Relaxed structures: Pnma Li3PO4(100) on Pna21 MgSiN2(120)

2 cells of Li3PO4(100) on 1 of MgSiN2(120), with [001] along [001]; the film is strained by +2.0% and +1.8% in the plane and −1.4% along its normal. The learned potential PET-MAD placed the film on the substrate, for up to three pairs of terminations. DFT then relaxed up to 6 Å on each side of the interface, with the rest of the substrate held and the rest of the film rigid, and the same atoms of each slab alone.

The interface (48 Li, 28 Mg, 56 N, 64 O, 16 P and 28 Si atoms), relaxed in r2SCAN+rVV10:
240
Lattice="4.9739 0 0 0 12.3389 0 0 0 51.2" pbc="T T F"
N 3.157 0.711 6.576
N 2.899 9.668 6.769
N 3.173 3.982 6.939
Mg 4.883 6.845 6.908
Mg 4.889 9.928 6.908
Si 4.661 0.737 7.127
N 2.875 6.804 7.116
Si 4.768 3.778 7.182
N 0.399 2.252 7.547
Mg 2.424 2.225 7.629
N 0.701 5.089 7.637
Mg 2.466 11.441 7.564
Si 2.456 8.383 7.749
Si 2.45 5.313 7.768
N 0.426 11.732 7.848
N 0.693 8.348 7.996
N 3.179 8.498 9.367
N 2.852 5.16 9.486
Si 4.892 8.528 9.542
Mg 4.963 5.429 9.646
Si 4.906 11.593 9.564
N 3.19 11.806 9.624
Mg 4.954 2.258 9.678
N 2.855 2.281 9.795
N 0.39 10.07 10.253
N 0.701 0.533 10.439
Si 2.433 0.73 10.518
Si 2.424 3.819 10.519
Mg 2.477 6.977 10.48
Mg 2.49 10.062 10.478
N 0.393 7.195 10.594
N 0.692 3.832 10.742
N 3.18 4.025 12.066
N 2.87 0.667 12.225
Mg 4.971 0.889 12.335
Si 4.909 4.029 12.288
Si 4.909 7.111 12.283
Mg 4.971 10.129 12.311
N 3.18 7.307 12.389
N 2.87 10.126 12.559
N 0.383 5.571 13.001
Mg 2.485 2.469 13.224
Mg 2.485 5.568 13.248
N 0.694 8.39 13.171
N 0.383 2.691 13.334
Si 2.422 8.586 13.276
Si 2.422 11.668 13.271
N 0.694 11.672 13.494
N 3.18 11.878 14.813
Si 4.909 2.625 15.031
N 2.87 8.52 14.973
Si 4.909 11.882 15.036
N 3.18 2.821 15.137
Mg 4.971 5.643 15.059
Mg 4.971 8.742 15.083
N 2.87 5.64 15.307
N 0.383 1.085 15.749
N 0.694 3.904 15.919
Mg 2.485 1.082 15.996
Si 2.422 4.1 16.024
Si 2.422 7.182 16.019
Mg 2.485 10.322 15.972
N 0.383 10.544 16.082
N 0.694 7.186 16.242
N 3.18 7.391 17.562
N 2.87 4.034 17.721
Mg 4.971 1.157 17.807
Mg 4.971 4.256 17.831
Si 4.909 7.396 17.784
Si 4.909 10.477 17.779
N 3.18 10.674 17.885
N 2.87 1.154 18.055
N 0.383 8.938 18.497
Mg 2.485 5.836 18.721
Mg 2.485 8.935 18.744
N 0.694 11.756 18.667
Si 2.422 2.696 18.767
N 0.383 6.058 18.83
Si 2.422 11.953 18.772
N 0.694 2.7 18.99
N 3.179 2.911 20.314
Si 4.911 2.909 20.534
Si 4.917 5.988 20.538
N 2.88 11.88 20.461
N 3.183 6.165 20.648
Mg 0.001 9.001 20.562
Mg 4.963 12.105 20.564
N 2.877 8.984 20.81
N 0.382 4.439 21.27
Mg 2.476 1.335 21.424
N 0.699 7.265 21.411
Mg 2.484 4.445 21.506
Si 2.42 7.45 21.524
Si 2.41 10.534 21.496
N 0.378 1.568 21.57
N 0.691 10.575 21.675
N 3.179 10.723 23.041
N 2.885 7.336 23.235
Si 4.92 1.453 23.267
Si 4.931 10.698 23.259
N 3.179 1.683 23.365
Mg 4.949 4.495 23.354
Mg 4.964 7.608 23.373
N 2.915 4.482 23.738
N 0.372 12.272 23.952
Mg 2.437 9.151 24.145
Mg 2.426 12.255 24.097
N 0.686 2.738 24.163
Si 2.357 2.922 24.169
Si 2.26 6.039 24.185
N 0.414 9.409 24.243
N 0.641 6.018 24.404
Li 4.971 12.189 25.907
O 2.828 2.677 25.961
Li 4.955 2.928 25.985
O 2.91 6.374 25.96
Li 4.972 9.126 26.045
O 2.861 0.131 26.085
Li 4.932 6.106 26.105
O 2.905 8.888 26.145
P 2.359 1.398 26.806
P 2.408 7.606 26.836
O 0.836 1.408 26.894
Li 2.921 4.53 26.85
O 0.888 7.589 26.967
Li 2.961 10.67 26.959
O 4.861 4.47 27.211
O 4.93 10.708 27.215
O 2.992 1.487 28.197
O 3.044 7.5 28.231
Li 4.935 1.416 28.555
P 0.474 4.479 28.633
O 2.027 4.489 28.579
Li 4.961 7.578 28.599
P 0.487 10.691 28.652
O 2.042 10.684 28.666
Li 2.975 3.006 29.4
O 4.972 3.214 29.387
O 4.965 5.739 29.389
Li 2.977 5.979 29.404
Li 2.98 9.142 29.4
O 4.952 9.423 29.384
O 4.955 11.957 29.391
Li 2.978 12.204 29.408
Li 0.499 2.934 31.193
Li 0.498 6.067 31.191
Li 0.499 9.103 31.193
Li 0.498 12.237 31.191
O 2.482 0.145 31.256
O 2.486 2.69 31.257
O 2.482 6.314 31.256
O 2.486 8.859 31.257
P 2.998 1.416 31.974
O 4.545 1.415 31.953
P 2.998 7.586 31.974
O 4.545 7.584 31.953
Li 2.472 4.502 32.079
Li 2.472 10.671 32.079
O 0.448 4.501 32.322
O 0.448 10.67 32.322
O 2.486 1.417 33.425
O 2.486 7.586 33.425
Li 0.462 1.415 33.669
Li 0.462 7.585 33.669
O 3.363 4.502 33.795
P 4.911 4.501 33.774
O 3.363 10.672 33.795
P 4.911 10.67 33.774
O 0.448 3.227 34.49
O 0.452 5.773 34.491
O 0.448 9.397 34.49
O 0.452 11.942 34.491
Li 2.435 2.983 34.554
Li 2.436 6.019 34.556
Li 2.435 9.153 34.554
Li 2.436 12.189 34.556
Li 4.923 2.937 36.325
Li 4.923 6.065 36.322
Li 4.923 9.106 36.325
Li 4.923 12.235 36.322
O 2.936 0.144 36.387
O 2.937 2.689 36.389
O 2.936 6.313 36.387
O 2.937 8.858 36.389
O 0.876 1.417 37.084
P 2.423 1.416 37.105
O 0.876 7.586 37.084
P 2.423 7.585 37.105
Li 2.949 4.501 37.211
Li 2.949 10.671 37.211
O 4.973 4.501 37.453
O 4.973 10.67 37.453
O 2.935 1.416 38.557
O 2.935 7.585 38.557
Li 4.959 1.417 38.799
Li 4.959 7.586 38.799
P 0.51 4.502 38.906
O 2.058 4.5 38.926
P 0.51 10.671 38.906
O 2.058 10.67 38.926
O 4.97 3.229 39.623
O 4.973 5.775 39.621
O 4.97 9.399 39.623
O 4.973 11.945 39.621
Li 2.985 2.983 39.686
Li 2.986 6.018 39.688
Li 2.985 9.152 39.686
Li 2.986 12.188 39.688
Li 0.5 2.933 41.449
Li 0.5 6.066 41.449
Li 0.5 9.103 41.449
Li 0.5 12.236 41.449
O 2.477 0.153 41.515
O 2.48 2.682 41.514
O 2.477 6.322 41.515
O 2.48 8.851 41.514
P 3.014 1.417 42.223
O 4.557 1.415 42.184
P 3.014 7.586 42.223
O 4.557 7.584 42.184
Li 2.493 4.501 42.27
Li 2.493 10.671 42.27
O 0.425 4.499 42.527
O 0.425 10.668 42.527
O 2.538 1.418 43.696
O 2.538 7.587 43.696
Li 0.372 1.416 43.973
O 3.361 4.503 44.024
P 4.923 4.501 44.007
Li 0.372 7.585 43.973
O 3.361 10.673 44.024
P 4.923 10.67 44.007
Li 2.35 3.043 44.607
Li 2.354 5.961 44.612
Li 2.35 9.213 44.607
Li 2.354 12.131 44.612
O 0.466 3.227 44.693
O 0.469 5.774 44.692
O 0.466 9.396 44.693
O 0.469 11.944 44.692

The strained slab of Pnma Li3PO4(100) alone (48 Li, 64 O and 16 P atoms), relaxed in r2SCAN+rVV10:
128
Lattice="4.9739 0 0 0 12.3389 0 0 0 32" pbc="T T F"
O 2.961 0.134 6.745
O 2.959 2.682 6.745
O 2.961 6.303 6.745
O 2.959 8.851 6.745
Li 4.843 2.865 6.829
Li 4.844 6.117 6.832
Li 4.843 9.035 6.829
Li 4.844 12.287 6.832
O 0.88 1.407 7.415
P 2.442 1.407 7.431
O 0.88 7.576 7.415
P 2.442 7.577 7.431
Li 2.871 4.493 7.47
Li 2.871 10.662 7.47
O 0.05 4.491 7.747
O 0.05 10.661 7.747
O 2.919 1.407 8.91
O 2.919 7.577 8.91
Li 0.011 1.407 9.171
P 0.529 4.492 9.219
Li 0.011 7.576 9.171
P 0.529 10.662 9.219
O 2.071 4.493 9.256
O 2.071 10.662 9.256
O 4.968 3.228 9.929
O 4.967 5.756 9.927
O 4.968 9.398 9.929
O 4.967 11.926 9.927
Li 2.989 2.973 9.991
Li 2.989 6.012 9.989
Li 2.989 9.142 9.991
Li 2.989 12.182 9.989
O 2.484 0.137 11.818
O 2.488 2.682 11.819
Li 0.5 2.926 11.755
Li 0.5 6.059 11.753
O 2.484 6.306 11.818
O 2.488 8.852 11.819
Li 0.5 9.096 11.755
Li 0.5 12.229 11.753
P 2.999 1.409 12.535
O 4.547 1.407 12.514
P 2.999 7.578 12.535
O 4.547 7.577 12.514
Li 2.474 4.494 12.641
Li 2.474 10.663 12.641
O 0.45 4.493 12.883
O 0.45 10.662 12.883
O 2.487 1.409 13.987
O 2.487 7.578 13.987
Li 0.464 1.407 14.23
Li 0.464 7.577 14.23
P 4.912 4.493 14.335
P 4.912 10.662 14.335
O 3.365 4.494 14.356
O 3.365 10.664 14.356
Li 2.437 2.975 15.116
O 0.449 3.219 15.052
O 0.453 5.765 15.053
Li 2.438 6.011 15.118
Li 2.437 9.145 15.116
O 0.449 9.389 15.052
O 0.453 11.934 15.053
Li 2.438 12.181 15.118
O 2.938 0.136 16.949
Li 4.924 2.929 16.886
Li 4.925 6.058 16.884
O 2.938 6.305 16.949
Li 4.924 9.098 16.886
Li 4.925 12.227 16.884
O 2.939 2.681 16.951
O 2.939 8.851 16.951
O 0.877 1.409 17.645
O 0.877 7.578 17.645
P 2.425 1.408 17.667
P 2.425 7.578 17.667
Li 2.95 4.493 17.772
Li 2.95 10.663 17.772
O 0.001 4.493 18.015
O 0.001 10.663 18.015
O 2.936 1.408 19.119
O 2.936 7.577 19.119
Li 4.96 1.409 19.361
Li 4.96 7.578 19.361
P 0.512 4.494 19.467
O 2.059 4.492 19.488
P 0.512 10.663 19.467
O 2.059 10.662 19.488
Li 2.987 2.975 20.247
O 4.972 3.222 20.185
O 0 5.768 20.183
Li 2.987 6.011 20.25
Li 2.987 9.145 20.247
O 4.972 9.391 20.185
O 0 11.937 20.183
Li 2.987 12.18 20.25
Li 0.502 2.925 22.011
Li 0.501 6.059 22.011
Li 0.502 9.095 22.011
Li 0.501 12.228 22.011
O 2.478 0.145 22.076
O 2.482 2.674 22.076
O 2.478 6.315 22.076
O 2.482 8.843 22.076
O 4.558 1.407 22.745
O 4.558 7.576 22.745
P 3.016 1.409 22.784
Li 2.494 4.494 22.831
P 3.016 7.578 22.784
Li 2.494 10.663 22.831
O 0.427 4.491 23.089
O 0.427 10.661 23.089
O 2.54 1.41 24.258
O 2.54 7.58 24.258
Li 0.374 1.408 24.535
Li 0.374 7.577 24.535
O 3.363 4.495 24.586
P 4.924 4.493 24.568
O 3.363 10.665 24.586
P 4.924 10.662 24.568
Li 2.352 3.035 25.169
Li 2.355 5.954 25.174
Li 2.352 9.205 25.169
Li 2.355 12.123 25.174
O 0.467 3.219 25.255
O 0.47 5.767 25.253
O 0.467 9.389 25.255
O 0.47 11.936 25.253
